Relaxed surfaces of Co3Ga2Ge (Cmmm)

Miller indices refer to the conventional cell with roughly a = 4.1 Å, b = 12.3 Å, c = 2.9 Å. A slab's termination, or an adsorbate's site, needn't be the most stable one. Unless it was free, the lattice is the bulk crystal's, which may come from another functional.

A (010) slab (6 Co, 4 Ga and 2 Ge atoms, net moment 3.7 μB), relaxed in r2SCAN:
12
Lattice="2.8569 0 0 0 4.0448 0 0 0 24.2427" pbc="T T F"
Ga 1.428 0 6.882
Co 0 2.022 7.19
Co 0 0 9.138
Ge 1.428 2.022 9.064
Co 0 2.022 11.029
Ga 1.428 0 11.167
Ga 1.428 2.022 13.076
Co 0 0 13.214
Co 0 2.022 15.105
Ge 1.428 0 15.179
Co 0 0 17.053
Ga 1.428 2.022 17.36

A (131) slab (18 Co, 12 Ga and 6 Ge atoms, net moment 13.4 μB), relaxed in r2SCAN:
36
Lattice="4.952 0 0 -0.0037 7.0118 0 0 0 24.2057" pbc="T T F"
Ga 0.827 2.302 6.933
Ge 4.185 4.669 6.934
Ga 2.435 0.064 6.981
Co 3.312 2.4 7.117
Co 1.698 4.683 7.076
Co 4.9 6.97 7.053
Ga 4.125 1.139 9.033
Ge 2.498 3.524 9.045
Co 0.011 3.509 9.11
Co 3.306 5.791 9.072
Ga 0.824 5.891 9.067
Co 1.656 1.252 9.158
Co 0.004 0.08 11.133
Ge 0.83 2.359 11.096
Co 3.31 2.353 11.117
Co 1.659 4.624 11.053
Ga 4.134 4.731 11.119
Ga 2.479 6.979 11.068
Co 1.657 1.187 13.088
Ge 4.137 1.181 13.11
Co 0.011 3.46 13.073
Ga 2.484 3.572 13.137
Ga 0.829 5.821 13.087
Co 3.304 5.928 13.153
Co 3.311 2.288 15.048
Co 0.004 0.031 15.096
Ga 4.139 4.661 15.139
Co 1.658 4.76 15.133
Ge 2.469 0.016 15.161
Ga 0.841 2.401 15.173
Co 1.655 1.14 17.089
Co 3.265 5.869 17.13
Ga 2.532 3.476 17.224
Co 0.063 3.582 17.153
Ga 4.14 1.238 17.273
Ge 0.778 5.883 17.272

A (100) slab (18 Co, 12 Ga and 6 Ge atoms, net moment 13.3 μB), relaxed in r2SCAN:
36
Lattice="2.8569 0 0 0 12.1514 0 0 0 24.1319" pbc="T T F"
Ga 1.428 2.04 6.894
Ge 1.428 6.076 6.928
Ga 1.428 10.112 6.894
Co 0 4.105 7.016
Co 0 8.046 7.016
Co 0 0 7.115
Ge 1.428 0 9.034
Ga 1.428 4.008 8.998
Ga 1.428 8.143 8.998
Co 0 1.963 9.076
Co 0 6.076 9.066
Co 0 10.189 9.076
Ge 1.428 6.076 11.044
Co 0 0 11.079
Ga 1.428 2.074 11.061
Co 0 4.118 11.055
Co 0 8.033 11.055
Ga 1.428 10.078 11.061
Ge 1.428 0 13.088
Co 0 1.957 13.077
Ga 1.428 4.002 13.071
Co 0 6.076 13.053
Ga 1.428 8.149 13.071
Co 0 10.194 13.077
Co 0 0 15.066
Ga 1.428 2.067 15.134
Co 0 4.113 15.056
Ge 1.428 6.076 15.098
Co 0 8.039 15.056
Ga 1.428 10.084 15.134
Co 0 6.076 17.017
Co 0 1.97 17.116
Co 0 10.181 17.116
Ge 1.428 0 17.204
Ga 1.428 4.036 17.238
Ga 1.428 8.115 17.238

A (151) slab (21 Co, 14 Ga and 7 Ge atoms, net moment 6.9 μB), relaxed in r2SCAN:
42
Lattice="4.952 0 0 1.6445 8.423 0 0 0 25.3083" pbc="T T F"
Ga 4.22 6.527 7.069
Co 1.714 6.741 7.244
Ge 0.867 0.487 7.382
Co 3.32 0.408 7.687
Ga 4.165 2.684 8.038
Co 1.675 2.538 8.209
Ga 2.537 4.815 8.422
Co 5.052 4.891 8.743
Co 3.333 7.101 9.363
Ge 5.804 7.164 9.358
Co 4.983 0.934 9.82
Ga 2.491 1.011 9.909
Ga 0.825 3.228 10.378
Co 3.3 3.351 10.404
Ge 4.152 5.511 10.933
Co 1.67 5.515 10.99
Co 4.963 7.753 11.511
Ga 2.488 7.833 11.579
Ga 4.126 1.633 12.045
Co 1.646 1.721 12.16
Ge 2.483 3.917 12.654
Co 4.959 3.917 12.654
Co 3.321 6.112 13.149
Ga 5.792 6.2 13.263
Ga 2.479 0 13.729
Co 4.956 0.08 13.797
Co 3.297 2.318 14.318
Ge 0.815 2.322 14.375
Co 1.666 4.482 14.904
Ga 4.141 4.605 14.93
Ga 2.476 6.822 15.399
Co 4.935 6.9 15.488
Co 1.633 0.733 15.945
Ge 4.115 0.669 15.95
Co 4.867 2.942 16.565
Ga 2.43 3.018 16.886
Co 3.292 5.296 17.099
Ga 5.754 5.149 17.27
Co 1.647 7.425 17.621
Ge 4.099 7.346 17.926
Co 3.253 1.092 18.065
Ga 0.747 1.306 18.239
